Relaxed surfaces of SiCaN2 (Pna21)

Miller indices refer to the conventional cell with roughly a = 5.5 Å, b = 6.9 Å, c = 5.1 Å. A slab's termination, or an adsorbate's site, needn't be the most stable one. Unless it was free, the lattice is the bulk crystal's, which may come from another functional.

A (110) slab (12 Ca, 24 N and 12 Si atoms), relaxed in r2SCAN with the first 16 atoms held:
48
Lattice="5.1649 0 0 0 8.9923 0 0 0 27.27" pbc="T T F"
Ca 5.076 8.603 11.778
Si 2.638 6.732 12.34
N 2.316 8.45 12.268
N 4.328 6.552 12.748
Si 0.056 2.585 12.824
N 1.746 2.14 12.866
Si 2.638 0.751 13.412
N 4.328 1.195 13.37
N 1.746 5.777 13.487
Si 0.056 5.596 13.896
N 4.898 3.878 13.968
Ca 2.493 3.725 14.458
N 2.316 0.142 15.02
Ca 5.076 8.621 15.012
N 4.898 6.275 15.483
Ca 2.493 6.789 15.492
Ca 5.11 5.628 7.358
N 2.256 5.458 7.931
N 4.399 3.754 8.572
Si 2.749 3.981 8.552
N 1.737 8.146 8.752
Si 0.128 8.493 8.789
N 4.315 7.143 9.006
Si 2.613 6.73 9.107
N 1.789 2.905 9.356
N 4.891 0.947 9.555
Si 0.085 2.661 9.63
Ca 2.538 0.805 10.157
Ca 5.094 5.546 10.73
N 2.37 6.054 10.696
N 4.872 3.213 11.217
Ca 2.541 3.812 11.529
Ca 5.111 2.75 16.271
Si 2.688 0.807 16.601
N 2.387 2.54 16.559
N 4.382 0.599 16.872
N 1.717 5.238 17.066
Si 0.044 5.755 17.155
N 4.28 4.383 17.65
Si 2.608 3.877 17.739
N 1.833 8.802 17.738
Si 0.104 8.811 18.17
N 4.889 7.081 18.255
Ca 2.555 6.671 18.752
N 2.257 3.468 19.364
N 5.002 0.885 19.524
Ca 2.425 1.201 19.589
Ca 5.017 3.307 19.624

A (210) slab (20 Ca, 40 N and 20 Si atoms), relaxed in r2SCAN with the first 28 atoms held:
80
Lattice="5.1649 0 0 0 15.5017 0 0 0 26.8895" pbc="T T F"
Ca 2.493 1.735 11.314
Ca 5.076 3.629 11.357
N 2.316 4.12 11.507
N 4.898 8.001 11.523
N 1.746 9.958 11.584
Si 0.056 9.673 11.927
Ca 2.493 7.719 11.952
Si 0.056 0.216 12.543
N 1.746 15.279 12.462
Si 2.638 13.792 12.604
N 4.328 14.231 12.685
Si 2.638 4.336 13.22
Ca 5.076 6.289 13.195
N 4.328 4.05 13.563
N 2.316 6.007 13.624
N 4.898 9.888 13.64
Ca 2.493 10.38 13.79
Ca 5.076 12.273 13.833
N 4.898 1.144 13.999
N 2.316 12.765 13.982
N 1.746 3.101 14.06
Ca 2.493 0.862 14.428
Si 0.056 2.816 14.403
N 1.746 8.422 14.937
Si 0.056 8.861 15.019
Si 2.638 6.935 15.08
N 4.328 7.374 15.161
Si 2.638 12.981 15.695
N 1.846 13.401 7.657
Si 0.224 13.719 7.864
N 4.421 12.368 8.001
Si 2.781 12.129 8.144
Ca 5.119 4.836 8.215
Ca 2.487 8.076 8.469
Si 2.775 2.751 8.648
N 2.296 4.346 8.59
N 4.897 7.908 8.558
N 4.414 2.486 8.675
Ca 5.111 10.197 8.935
N 2.376 10.722 8.945
N 4.994 15.001 8.864
N 1.806 1.475 9.099
Si 0.115 1.162 9.382
Ca 2.617 14.786 9.421
N 1.725 6.631 10.055
Si 0.033 7.098 10.062
Si 2.643 5.193 10.158
N 4.331 5.578 10.241
Si 2.67 11.114 10.75
Ca 5.099 13.118 10.793
N 2.379 12.858 11.001
N 4.904 1.198 11.078
N 4.352 10.895 11.05
Ca 5.073 14.872 15.792
N 4.321 12.639 15.897
N 4.887 3.034 16.119
N 2.327 14.648 16.059
Ca 5.099 5.499 16.21
Ca 2.483 3.516 16.365
N 2.365 5.855 16.391
N 4.915 9.776 16.53
N 1.751 11.735 16.498
Ca 2.468 9.443 16.935
Si 0.043 11.518 16.927
N 1.687 1.534 17.402
Si 0.005 1.951 17.502
Si 2.567 0.019 17.591
N 4.252 0.508 17.601
Si 2.607 6.146 18.13
N 4.337 5.804 18.448
N 2.236 7.755 18.522
Ca 5.036 8.121 18.573
N 4.933 11.987 18.572
Ca 2.362 12.323 18.737
N 1.78 4.689 18.766
Si 0.127 4.504 18.864
N 4.785 2.901 18.971
N 2.237 14.601 18.998
Ca 4.958 14.338 19.152
Ca 2.467 2.44 19.402
